Relaxed structures from a DFT study of C on Si's site at the perfect 60° dislocation in Si (Fd-3m)

They can include metastable forms and reference structures, such as a clean host or a free molecule. Learned potentials proposed many of the starting structures, and made any amorphous part.

The defect in the dipole's cell (CSi575), relaxed in r2SCAN:
576
Lattice="18.2425 -18.9558 -1.0481 21.6862 18.9558 0.6063 0 0 15.3992" pbc="T T T"
Si 23.852 -0.396 -0.208
Si 25.984 0.472 -0.218
Si 17.635 -2.76 -0.062
Si 19.811 -16.203 0.007
Si 22.099 -15.402 0.02
Si 20.057 -6.718 0.048
Si 22.27 -5.916 0.046
Si 15.484 -3.597 0.005
Si 22.122 -3.551 -0.038
Si 24.333 -2.726 -0.018
Si 15.465 -15.437 0.063
Si 15.627 -13.085 0.132
Si 22.271 -13.032 0.069
Si 17.835 -12.251 0.086
Si 24.546 -12.267 0.11
Si 17.89 -9.891 0.104
Si 24.597 -9.869 0.106
Si 20.103 -9.082 0.079
Si 13.503 -6.831 0.144
Si 26.854 -6.637 0.119
Si 15.645 -5.95 0.085
Si 29.122 -3.311 0.139
Si 11.3 -3.179 0.142
Si 13.541 -9.149 0.173
Si 26.853 -9.068 0.164
Si 29.106 -5.761 0.184
Si 11.342 -9.877 0.341
Si 31.532 -2.637 0.345
Si 10.893 -0.93 0.331
Si 32.117 -0.303 0.368
Si 9.129 -6.146 0.48
Si 38.772 -0.426 0.506
Si 34.424 0.403 0.476
Si 6.914 -6.786 0.602
Si 9.145 -3.859 0.586
Si 34.929 2.724 0.726
Si 4.988 -2.749 0.755
Si 29.014 0.987 0.831
Si 30.783 3.87 0.894
Si 33.024 6.774 0.878
Si 5.428 -0.413 0.968
Si 7.705 0.308 1.038
Si 1.128 0.409 0.971
Si 30.808 6.149 1.003
Si 8.396 2.618 1.133
Si 28.598 9.863 1.14
Si 28.63 3.188 1.327
Si 10.843 3.288 1.341
Si 10.841 5.742 1.295
Si 26.446 6.798 1.327
Si 13.089 9.059 1.314
Si 26.403 9.121 1.303
Si 24.304 13.063 1.348
Si 17.68 5.911 1.433
Si 24.294 5.944 1.398
Si 13.096 6.632 1.359
Si 19.891 6.709 1.432
Si 19.838 9.072 1.4
Si 15.345 9.861 1.372
Si 22.049 9.877 1.376
Si 22.096 12.236 1.394
Si 15.39 12.257 1.367
Si 17.664 13.02 1.409
Si 24.455 15.415 1.416
Si 15.627 2.724 1.496
Si 22.307 2.749 1.547
Si 17.836 3.545 1.516
Si 24.447 3.597 1.488
Si 17.823 15.389 1.457
Si 20.109 16.186 1.472
Si 13.982 -0.458 1.673
Si 20.565 -0.409 1.72
Si 27.241 -0.264 1.681
Si 16.123 0.387 1.662
Si 22.748 0.411 1.721
Si 18.743 -15.401 1.943
Si 18.767 -3.565 1.878
Si 25.562 -3.482 1.939
Si 14.381 -2.809 1.925
Si 20.954 -2.757 1.866
Si 16.504 -16.242 1.965
Si 18.923 -13.04 1.999
Si 21.163 -12.237 1.994
Si 21.221 -9.867 2.004
Si 16.796 -9.098 2.035
Si 23.46 -9.075 2.021
Si 16.743 -6.744 2.01
Si 23.429 -6.692 1.983
Si 18.929 -5.926 1.965
Si 25.665 -5.872 2.02
Si 12.367 -3.906 2.046
Si 27.807 -2.59 1.983
Si 14.568 -12.265 2.065
Si 14.61 -9.927 2.094
Si 27.975 -9.919 2.109
Si 30.233 -6.621 2.135
Si 12.438 -6.189 2.122
Si 32.519 -5.878 2.239
Si 31.081 0.723 2.193
Si 10.238 -9.163 2.305
Si 32.635 -3.491 2.276
Si 34.976 -2.761 2.341
Si 10.232 -6.863 2.366
Si 35.439 -0.423 2.406
Si 37.727 0.38 2.439
Si 8.126 -2.953 2.547
Si 5.866 -5.966 2.552
Si 5.938 -3.639 2.648
Si 31.72 2.925 2.749
Si 33.928 3.607 2.663
Si 10.847 -0.897 2.778
Si 34.047 5.938 2.772
Si 2.176 -0.401 2.896
Si 4.467 0.403 2.935
Si 8.567 -0.671 2.959
Si 4.944 2.741 2.993
Si 29.717 6.832 2.981
Si 29.698 9.134 3.039
Si 7.294 3.464 3.059
Si 7.417 5.857 3.091
Si 27.561 6.029 3.236
Si 9.707 6.599 3.196
Si 11.964 9.901 3.22
Si 25.314 9.925 3.224
Si 12.153 2.623 3.323
Si 14.289 5.875 3.306
Si 16.524 6.69 3.345
Si 23.193 6.731 3.323
Si 16.484 9.07 3.308
Si 23.138 9.084 3.296
Si 18.723 9.858 3.325
Si 18.773 12.227 3.333
Si 25.347 12.253 3.257
Si 21.014 13.028 3.329
Si 25.558 2.797 3.417
Si 14.401 3.492 3.386
Si 27.652 3.698 3.382
Si 21.01 5.916 3.364
Si 21.184 15.388 3.386
Si 23.429 16.214 3.371
Si 12.697 0.304 3.502
Si 18.997 2.747 3.464
Si 21.178 3.557 3.453
Si 17.237 -0.423 3.627
Si 19.404 0.401 3.618
Si 26.151 0.5 3.646
Si 23.972 -0.384 3.662
Si 22.122 -3.549 3.812
Si 17.644 -2.767 3.794
Si 24.34 -2.734 3.834
Si 19.808 -16.2 3.857
Si 15.447 -15.434 3.896
Si 22.093 -15.396 3.869
Si 22.266 -13.03 3.918
Si 17.835 -12.253 3.933
Si 20.102 -9.083 3.928
Si 20.057 -6.717 3.895
Si 15.645 -5.957 3.94
Si 22.271 -5.917 3.895
Si 15.496 -3.602 3.85
Si 11.223 -2.999 3.857
Si 15.623 -13.08 3.97
Si 24.541 -12.266 3.957
Si 17.889 -9.891 3.953
Si 24.592 -9.873 3.955
Si 26.849 -9.074 4.014
Si 13.516 -6.872 4.048
Si 26.842 -6.648 3.968
Si 29.09 -5.76 4.027
Si 29.081 -3.307 3.974
Si 13.544 -9.183 4.053
Si 11.339 -9.907 4.197
Si 31.495 -2.634 4.178
Si 32 -0.289 4.158
Si 9.139 -6.098 4.32
Si 34.358 0.411 4.305
Si 6.924 -6.758 4.447
Si 9.138 -3.8 4.412
Si 38.774 -0.429 4.353
Si 5.012 -2.752 4.622
Si 34.901 2.731 4.554
Si 33.013 6.741 4.736
Si 1.11 0.416 4.811
Si 30.796 3.78 4.769
Si 5.524 -0.425 4.859
Si 30.801 6.078 4.865
Si 7.872 0.287 4.976
Si 8.428 2.624 4.993
Si 28.602 9.89 4.988
Si 10.847 5.747 5.149
Si 26.434 6.844 5.129
Si 26.4 9.157 5.127
Si 10.856 3.296 5.199
Si 24.302 5.94 5.24
Si 13.099 6.635 5.211
Si 13.09 9.06 5.165
Si 15.345 9.86 5.223
Si 22.051 9.878 5.23
Si 22.097 12.239 5.248
Si 15.392 12.253 5.219
Si 24.312 13.053 5.212
Si 15.619 2.724 5.345
Si 28.714 2.987 5.348
Si 24.458 3.586 5.336
Si 17.679 5.907 5.286
Si 19.892 6.705 5.287
Si 19.839 9.071 5.253
Si 17.664 13.017 5.259
Si 17.827 15.384 5.306
Si 24.47 15.411 5.282
Si 20.108 16.184 5.319
Si 22.312 2.751 5.388
Si 17.835 3.539 5.371
Si 13.856 -0.503 5.497
Si 16.027 0.376 5.499
Si 22.746 0.411 5.539
Si 20.577 -0.411 5.551
Si 18.771 -3.569 5.732
Si 20.955 -2.759 5.718
Si 27.253 -0.317 5.672
Si 16.486 -16.235 5.808
Si 18.734 -15.405 5.792
Si 21.159 -12.242 5.847
Si 23.42 -6.704 5.835
Si 18.936 -5.928 5.817
Si 12.297 -3.738 5.81
Si 25.548 -3.506 5.796
Si 14.386 -2.812 5.763
Si 18.917 -13.044 5.851
Si 14.59 -12.277 5.922
Si 21.215 -9.873 5.855
Si 16.802 -9.096 5.886
Si 23.455 -9.084 5.872
Si 16.751 -6.741 5.861
Si 12.391 -6.064 5.938
Si 25.655 -5.889 5.874
Si 27.793 -2.636 5.855
Si 14.63 -9.951 5.955
Si 27.974 -9.916 5.959
Si 30.228 -6.61 5.981
Si 10.242 -9.147 6.146
Si 32.516 -5.867 6.082
Si 32.632 -3.475 6.112
Si 10.225 -6.844 6.206
Si 34.976 -2.756 6.182
Si 35.43 -0.417 6.231
Si 31.36 0.651 6.205
Si 37.722 0.384 6.277
Si 5.883 -5.962 6.409
Si 8.186 -2.954 6.421
Si 29.09 0.884 6.403
Si 5.981 -3.631 6.513
Si 33.988 3.62 6.533
Si 31.803 2.931 6.636
Si 34.07 5.946 6.63
Si 2.143 -0.394 6.728
Si 4.42 0.416 6.747
Si 4.94 2.746 6.835
Si 29.709 6.843 6.819
Si 8.766 -0.728 6.917
Si 7.292 3.479 6.9
Si 7.415 5.866 6.937
Si 29.704 9.144 6.878
Si 9.706 6.605 7.045
Si 27.504 6.171 7.067
Si 23.147 9.081 7.146
Si 11.963 9.909 7.068
Si 25.337 9.891 7.094
Si 25.367 12.233 7.118
Si 12.153 2.592 7.181
Si 14.396 3.482 7.238
Si 27.575 3.892 7.165
Si 14.284 5.868 7.158
Si 21.024 5.912 7.216
Si 16.519 6.687 7.196
Si 23.208 6.729 7.172
Si 16.48 9.068 7.158
Si 18.718 9.859 7.175
Si 18.768 12.228 7.184
Si 21.007 13.028 7.18
Si 21.173 15.389 7.236
Si 23.411 16.222 7.212
Si 19.011 2.746 7.316
Si 25.566 2.791 7.264
Si 21.198 3.551 7.308
Si 17.246 -0.417 7.448
Si 12.757 0.277 7.424
Si 23.836 -0.4 7.52
Si 19.43 0.4 7.457
Si 25.972 0.442 7.513
Si 17.639 -2.761 7.639
Si 19.804 -16.204 7.708
Si 22.095 -15.404 7.721
Si 20.053 -6.721 7.75
Si 22.265 -5.924 7.748
Si 15.487 -3.597 7.706
Si 22.116 -3.558 7.666
Si 24.324 -2.737 7.687
Si 15.466 -15.436 7.766
Si 15.629 -13.084 7.834
Si 22.267 -13.035 7.77
Si 17.836 -12.252 7.787
Si 24.543 -12.271 7.81
Si 17.889 -9.892 7.806
Si 24.593 -9.875 7.807
Si 20.101 -9.085 7.781
Si 13.504 -6.833 7.845
Si 26.845 -6.647 7.821
Si 15.647 -5.95 7.786
Si 29.095 -3.302 7.839
Si 11.3 -3.18 7.842
Si 13.541 -9.152 7.874
Si 26.85 -9.073 7.866
Si 29.097 -5.756 7.884
Si 11.341 -9.885 8.041
Si 31.532 -2.639 8.042
Si 10.893 -0.931 8.028
Si 32.215 -0.333 8.128
Si 9.13 -6.147 8.182
Si 38.751 -0.421 8.217
Si 34.482 0.394 8.209
Si 6.915 -6.79 8.304
Si 9.145 -3.86 8.286
Si 34.931 2.729 8.427
Si 4.987 -2.748 8.454
Si 30.785 3.831 8.603
Si 33.022 6.765 8.579
Si 5.425 -0.411 8.666
Si 7.703 0.308 8.737
Si 1.114 0.41 8.675
Si 30.81 6.117 8.704
Si 29.044 0.918 8.83
Si 8.395 2.619 8.832
Si 28.6 9.859 8.843
Si 10.841 3.289 9.041
Si 10.84 5.744 8.995
Si 13.087 9.063 9.014
Si 26.408 9.111 9.021
Si 24.303 13.064 9.045
Si 28.634 3.157 9.079
Si 17.68 5.91 9.131
Si 24.304 5.935 9.1
Si 13.094 6.635 9.059
Si 19.892 6.708 9.13
Si 26.457 6.784 9.064
Si 19.838 9.072 9.098
Si 15.343 9.866 9.072
Si 22.049 9.877 9.074
Si 22.095 12.237 9.092
Si 15.387 12.263 9.069
Si 17.661 13.025 9.11
Si 24.454 15.417 9.114
Si 15.628 2.723 9.194
Si 17.837 3.544 9.215
Si 24.48 3.586 9.189
Si 17.819 15.396 9.16
Si 20.104 16.189 9.174
Si 22.331 2.747 9.253
Si 13.983 -0.46 9.371
Si 20.579 -0.406 9.439
Si 16.124 0.386 9.36
Si 27.196 -0.283 9.474
Si 22.768 0.411 9.458
Si 18.741 -15.402 9.646
Si 18.77 -3.564 9.582
Si 25.556 -3.49 9.645
Si 14.381 -2.811 9.625
Si 20.958 -2.756 9.572
Si 16.5 -16.241 9.672
Si 18.922 -13.041 9.702
Si 21.163 -12.238 9.696
Si 21.22 -9.869 9.705
Si 16.795 -9.099 9.737
Si 23.459 -9.077 9.722
Si 16.744 -6.744 9.712
Si 23.426 -6.696 9.685
Si 18.93 -5.925 9.668
Si 25.66 -5.877 9.722
Si 12.367 -3.909 9.746
Si 27.795 -2.599 9.705
Si 14.568 -12.266 9.768
Si 14.61 -9.929 9.796
Si 27.974 -9.917 9.811
Si 30.229 -6.613 9.837
Si 12.436 -6.192 9.822
Si 32.516 -5.873 9.944
Si 31.15 0.7 9.948
Si 10.236 -9.171 10.005
Si 32.63 -3.484 9.983
Si 34.971 -2.759 10.048
Si 10.231 -6.869 10.067
Si 5.865 -5.964 10.25
Si 8.125 -2.952 10.245
Si 35.426 -0.421 10.164
Si 37.717 0.382 10.169
Si 5.938 -3.637 10.346
Si 33.938 3.607 10.372
Si 10.847 -0.897 10.474
Si 31.736 2.917 10.47
Si 34.048 5.936 10.475
Si 2.174 -0.399 10.595
Si 4.466 0.404 10.634
Si 8.567 -0.67 10.657
Si 4.944 2.742 10.693
Si 29.715 6.814 10.68
Si 29.699 9.119 10.739
Si 7.293 3.465 10.759
Si 7.417 5.857 10.792
Si 9.707 6.6 10.897
Si 11.963 9.907 10.921
Si 25.31 9.934 10.923
Si 12.152 2.623 11.021
Si 14.288 5.876 11.004
Si 27.576 5.981 10.974
Si 16.523 6.691 11.042
Si 23.192 6.728 11.019
Si 16.483 9.072 11.005
Si 23.138 9.082 10.993
Si 18.722 9.86 11.023
Si 18.772 12.229 11.031
Si 25.345 12.26 10.956
Si 21.013 13.029 11.028
Si 25.587 2.795 11.131
Si 14.4 3.492 11.083
Si 21.181 3.557 11.148
Si 21.009 5.916 11.062
Si 21.183 15.39 11.086
Si 23.428 16.217 11.069
Si 12.695 0.304 11.199
Si 18.999 2.746 11.162
Si 27.711 3.63 11.179
Si 17.23 -0.426 11.328
Si 19.395 0.399 11.32
Si 24.02 -0.364 11.417
Si 22.135 -3.538 11.518
Si 17.64 -2.77 11.494
Si 24.355 -2.715 11.545
Si 26.219 0.521 11.463
Si 19.811 -16.199 11.558
Si 15.447 -15.436 11.604
Si 22.095 -15.395 11.57
Si 22.269 -13.027 11.619
Si 17.835 -12.252 11.635
Si 20.105 -9.079 11.629
Si 20.062 -6.712 11.597
Si 15.639 -5.964 11.641
Si 22.278 -5.907 11.597
Si 15.492 -3.607 11.551
Si 11.223 -2.999 11.555
Si 15.622 -13.081 11.673
Si 24.543 -12.263 11.658
Si 17.891 -9.89 11.654
Si 24.595 -9.868 11.656
Si 26.85 -9.068 11.717
Si 13.508 -6.883 11.749
Si 26.846 -6.64 11.671
Si 29.091 -5.754 11.735
Si 29.089 -3.3 11.688
Si 13.531 -9.198 11.753
Si 11.323 -9.932 11.897
Si 31.486 -2.631 11.887
Si 9.138 -6.098 12.017
Si 31.899 -0.268 11.966
Si 6.924 -6.756 12.143
Si 9.137 -3.799 12.11
Si 38.784 -0.431 12.064
Si 34.3 0.419 12.062
Si 5.012 -2.75 12.32
Si 34.899 2.728 12.266
Si 32.988 6.708 12.438
Si 1.117 0.416 12.515
Si 30.75 3.717 12.493
Si 5.527 -0.424 12.556
Si 30.769 6.034 12.569
Si 7.874 0.287 12.674
Si 8.429 2.624 12.692
Si 28.6 9.891 12.681
Si 10.847 5.747 12.849
Si 26.427 6.856 12.818
Si 26.396 9.166 12.822
Si 10.857 3.296 12.899
Si 24.298 5.943 12.938
Si 13.099 6.634 12.909
Si 13.09 9.06 12.863
Si 15.345 9.859 12.922
Si 22.049 9.878 12.925
Si 22.097 12.238 12.944
Si 15.393 12.252 12.919
Si 24.309 13.06 12.908
Si 15.616 2.724 13.042
Si 24.452 3.59 13.028
Si 17.676 5.908 12.983
Si 19.888 6.706 12.983
Si 19.837 9.072 12.95
Si 17.665 13.015 12.959
Si 17.827 15.381 13.009
Si 24.47 15.416 12.979
Si 20.109 16.182 13.021
Si 22.306 2.756 13.086
Si 17.831 3.54 13.065
Si 13.85 -0.504 13.195
Si 16.018 0.375 13.196
Si 22.73 0.415 13.241
Si 28.753 2.755 13.21
Si 20.565 -0.412 13.251
Si 18.769 -3.57 13.432
Si 20.953 -2.758 13.417
Si 16.493 -16.235 13.51
Si 18.74 -15.401 13.493
Si 21.167 -12.231 13.546
Si 23.448 -6.667 13.535
Si 18.934 -5.929 13.516
Si 12.294 -3.739 13.509
Si 25.608 -3.418 13.5
Si 14.382 -2.813 13.462
Si 27.57 -0.091 13.517
Si 18.924 -13.038 13.551
Si 14.579 -12.285 13.622
Si 21.228 -9.857 13.555
Si 16.797 -9.1 13.585
Si 23.471 -9.059 13.572
Si 16.749 -6.744 13.561
Si 12.388 -6.065 13.637
Si 25.691 -5.829 13.574
Si 27.884 -2.508 13.58
Si 14.624 -9.957 13.654
Si 27.976 -9.915 13.659
Si 30.233 -6.616 13.681
Si 10.238 -9.149 13.843
Si 32.519 -5.87 13.784
Si 32.63 -3.479 13.815
Si 10.222 -6.846 13.903
Si 34.975 -2.757 13.884
Si 35.428 -0.417 13.938
Si 31.001 0.701 13.946
Si 37.724 0.384 13.981
Si 5.883 -5.96 14.106
Si 8.187 -2.952 14.119
C 29.096 0.969 14.137
Si 5.982 -3.629 14.211
Si 33.972 3.603 14.236
Si 34.056 5.933 14.331
Si 2.156 -0.396 14.426
Si 4.429 0.415 14.446
Si 31.785 2.909 14.358
Si 4.944 2.747 14.534
Si 29.705 6.848 14.512
Si 8.767 -0.727 14.616
Si 7.295 3.479 14.599
Si 7.417 5.867 14.637
Si 29.699 9.149 14.572
Si 27.505 6.167 14.734
Si 9.708 6.605 14.745
Si 27.551 3.884 14.84
Si 23.143 9.085 14.844
Si 11.965 9.905 14.768
Si 25.33 9.904 14.784
Si 25.364 12.243 14.813
Si 12.154 2.591 14.88
Si 14.396 3.482 14.937
Si 14.284 5.868 14.857
Si 21.017 5.916 14.913
Si 16.519 6.686 14.895
Si 23.201 6.733 14.868
Si 16.481 9.066 14.857
Si 18.719 9.856 14.874
Si 18.77 12.224 14.883
Si 21.009 13.025 14.879
Si 21.176 15.385 14.935
Si 23.414 16.221 14.912
Si 19.002 2.748 15.011
Si 25.536 2.808 14.971
Si 21.184 3.557 15.001
Si 17.233 -0.418 15.144
Si 12.756 0.277 15.124
Si 19.412 0.401 15.15
